Relaxed surfaces of CsCuTe (R-3)

Miller indices refer to the conventional cell with roughly a = 15.6 Å, c = 9.3 Å. A slab's termination, or an adsorbate's site, needn't be the most stable one. Unless it was free, the lattice is the bulk crystal's, which may come from another functional.

A (10-11) slab (12 Cs, 12 Cu and 12 Te atoms), relaxed in r2SCAN with the first 12 atoms held:
36
Lattice="9.5752 0 0 -3.168 9.0359 0 0 0 29.722" pbc="T T F"
Cs -0.554 8.298 12.307
Cu 3.952 4.619 12.555
Te 4.986 2.293 12.661
Cs 8.014 4.384 13.565
Cs 4.85 9.002 13.584
Te 2.164 6.043 13.678
Te -2.235 7.361 16.044
Cs 4.654 4.402 16.138
Cs 1.49 9.019 16.157
Te 7.686 2.074 17.061
Cu 5.552 8.784 17.167
Cs 0.483 5.105 17.415
Cs 1.906 0.2 8.256
Te 4.349 3.012 8.256
Cs -1.442 4.508 8.496
Cu 2.738 4.685 9.134
Te 1.362 6.742 9.397
Cs 6.854 0.682 9.703
Cu 4.996 4.341 10.354
Cu 3.151 2.782 10.822
Te 5.926 6.638 10.816
Te 0.592 2.418 10.982
Cu 3.382 6.383 10.989
Cu 1.554 4.772 11.416
Cu -1.625 8.631 18.306
Te 2.505 1.95 18.74
Cu 6.122 7.02 18.733
Cu -0.054 1.586 18.9
Te 3.578 6.766 18.906
Cu 7.676 0.027 19.368
Cs 5.818 3.685 20.019
Te -1.433 6.661 20.325
Cu -2.809 8.719 20.588
Cs 1.37 8.896 21.226
Te 8.323 1.355 21.466
Cs 1.191 4.167 21.466

A (10-11) slab (12 Cs, 12 Cu and 12 Te atoms), relaxed in r2SCAN with the first 18 atoms held:
36
Lattice="9.5752 0 0 -3.168 9.0359 0 0 0 32.0635" pbc="T T F"
Te 4.172 2.893 13.288
Cs 7.897 4.552 13.401
Cs -1.682 8.97 13.381
Te 1.35 6.642 14.305
Cu 2.384 4.316 14.411
Cs 6.89 0.637 14.658
Cu 4.828 4.219 15.362
Cu 3.284 6.267 15.917
Te 0.514 2.474 16.02
Te 5.822 6.462 16.044
Cu 3.052 2.668 16.147
Cu 1.508 4.716 16.702
Cs -0.554 8.298 17.405
Cu 3.952 4.619 17.653
Te 4.986 2.293 17.759
Cs 8.014 4.384 18.662
Cs 4.85 9.002 18.682
Te 2.164 6.043 18.776
Te 2.929 1.852 8.149
Cs 6.59 3.422 8.141
Cu -0.972 8.629 8.838
Cu 0.869 1.602 9.471
Te -1.546 6.496 9.945
Cu 6.49 8.402 10.236
Cs 1.921 4.662 10.73
Te 8.406 1.422 10.866
Cs 1.723 9.013 10.953
Cs 1.445 8.958 21.111
Te -2.07 7.514 21.198
Cs 4.415 4.274 21.333
Cu -0.154 0.534 21.828
Te 7.882 2.44 22.119
Cu 5.467 7.333 22.592
Cu 7.308 0.307 23.226
Cs -0.254 5.514 23.923
Te 3.407 7.084 23.914

A (11-20) slab (12 Cs, 12 Cu and 12 Te atoms), relaxed in r2SCAN with the first 16 atoms held:
36
Lattice="9.5752 0 0 -3.2391 9.0859 0 0 0 30.8984" pbc="T T F"
Te 2.164 6.123 12.708
Cs 4.654 9.074 12.89
Te 5.822 3.551 13.719
Cu 3.284 3.539 13.952
Cs -1.561 6.859 14.199
Te 1.35 1.957 14.438
Cu 3.952 5.868 14.503
Cu 1.508 4.997 14.898
Cu 4.828 4.089 16.001
Cu 2.384 3.218 16.395
Te 4.986 7.129 16.461
Cs 7.897 2.227 16.699
Cu 3.052 5.547 16.947
Te 0.514 5.535 17.179
Cs 1.682 0.011 18.008
Te 4.172 2.963 18.19
Cs 1.033 6.935 8.138
Te 1.591 2.781 8.408
Cu 8.886 1.822 8.58
Te 6.66 0.879 9.141
Cu 1.326 0.524 9.334
Cu 5.412 8.575 9.535
Cs 4.72 4.484 10.111
Te -2.157 7.324 10.29
Cs -0.494 3.752 11.504
Cs 3.872 0.599 11.839
Cs 2.464 8.486 19.06
Cs 6.83 5.334 19.394
Te 8.493 1.762 20.608
Cs 1.616 4.602 20.788
Cu 0.925 0.511 21.364
Cu 5.01 8.562 21.564
Te -0.324 8.207 21.758
Cu -2.55 7.264 22.318
Te 4.746 6.304 22.49
Cs 5.303 2.151 22.761

A (01-12) slab (18 Cs, 18 Cu and 18 Te atoms), relaxed in r2SCAN with the first 20 atoms held:
54
Lattice="9.5752 0 0 0 15.6217 0 0 0 29.986" pbc="T T F"
Cs 1.682 5.252 12.733
Cs 7.893 10.37 12.71
Cu 7.916 0.552 13.176
Cs 3.722 11.62 13.46
Te 6.922 13.892 13.713
Cu 9.459 14.124 13.726
Cu 0.784 0.946 14.047
Te 8.572 2.741 14.302
Te 1.35 8.822 14.678
Cs 7.897 6.561 14.948
Cs 4.846 1.25 15.038
Te 1.818 14.61 15.308
Te 4.172 5.07 15.684
Cu 2.384 6.865 15.939
Cu 3.284 9.308 16.26
Te 5.822 9.541 16.273
Cs 9.021 11.812 16.526
Cu 4.828 7.259 16.81
Cs 1.486 2.559 17.253
Cs 4.85 13.063 17.276
Cs 8.437 13.046 8.139
Cs 0.729 3.788 8.83
Cu 4.753 8.411 9.046
Te 3.773 6.137 9.14
Te 5.626 10.703 9.42
Cu 6.105 6.48 9.816
Cu 7.102 8.756 9.817
Te 7.886 0.86 9.928
Cs 4.716 14.418 10.423
Cs 1.8 9.168 10.504
Te 8.394 6.815 10.67
Te 0.978 12.829 11.2
Cu 8.719 14.611 11.428
Cu 0.075 1.433 11.668
Cs 5.915 3.659 11.654
Te 2.603 1.714 11.776
Cu 1.628 15.049 12.247
Cu 1.54 8.383 17.739
Te 0.565 6.097 18.21
Cs 6.829 4.152 18.332
Cu 3.094 6.378 18.318
Cu 4.024 8.822 18.558
Te 2.191 10.603 18.786
Te 4.349 0.996 19.315
Cs 1.368 14.265 19.482
Cs 8.027 9.015 19.563
Te 4.857 6.951 20.058
Cu 6.638 1.331 20.17
Cu 5.641 14.676 20.169
Te 7.117 12.73 20.566
Te 8.97 1.674 20.846
Cu 7.99 15.021 20.94
Cs 2.439 4.023 21.156
Cs 4.306 10.387 21.847

A (10-10) slab (18 Cs, 18 Cu and 18 Te atoms), relaxed in r2SCAN with the first 18 atoms held:
54
Lattice="9.646 0 0 0 15.6217 0 0 0 29.4535" pbc="T T F"
Cu 4.2 9.308 12.7
Te 1.39 10.552 12.887
Cs 6.985 11.62 13.228
Cs 0.554 14.371 13.305
Cu 4.2 6.865 13.655
Cu 2.23 8.362 13.883
Cs 2.661 2.559 14.06
Te 4.605 14.61 14.4
Te 1.39 6.081 14.638
Te 8.256 1.73 14.815
Te 5.041 8.822 15.053
Cs 6.985 5.252 15.393
Cu 7.416 15.07 15.571
Cu 5.446 0.946 15.798
Cs 9.092 9.061 16.149
Cs 2.661 11.812 16.226
Te 8.256 12.881 16.567
Cu 5.446 14.124 16.754
Te 7.493 2.759 8.229
Cs 3.434 3.922 8.642
Cu 7.572 0.367 8.813
Cs 7.19 6.448 9.032
Cu 9.579 1.873 9.19
Cs 8.997 10.272 9.564
Te 1.326 6.871 9.884
Te 7.604 13.747 9.881
Cu 9.611 15.156 10.005
Te 5.078 9.501 10.313
Te 1.917 0.998 10.424
Cs 3.726 13.014 10.573
Cu 4.222 7.253 11.081
Cu 2.284 8.799 11.244
Cs 5.934 1.252 11.705
Cs 9.026 4.088 11.832
Te 4.997 5.04 12.037
Cu 2.19 6.375 12.223
Cu 7.456 1.435 17.23
Te 4.649 2.771 17.417
Cs 0.62 3.723 17.622
Cs 3.712 6.558 17.749
Cu 7.362 14.633 18.21
Cu 5.424 0.558 18.372
Cs 5.92 10.419 18.881
Te 7.729 6.813 19.029
Te 4.568 13.932 19.141
Cu 0.035 8.276 19.448
Te 8.32 0.939 19.569
Te 2.042 9.685 19.572
Cs 0.649 13.161 19.89
Cu 0.067 5.938 20.263
Cs 2.456 1.363 20.421
Cu 2.073 7.444 20.64
Cs 6.212 3.889 20.812
Te 2.153 5.051 21.224
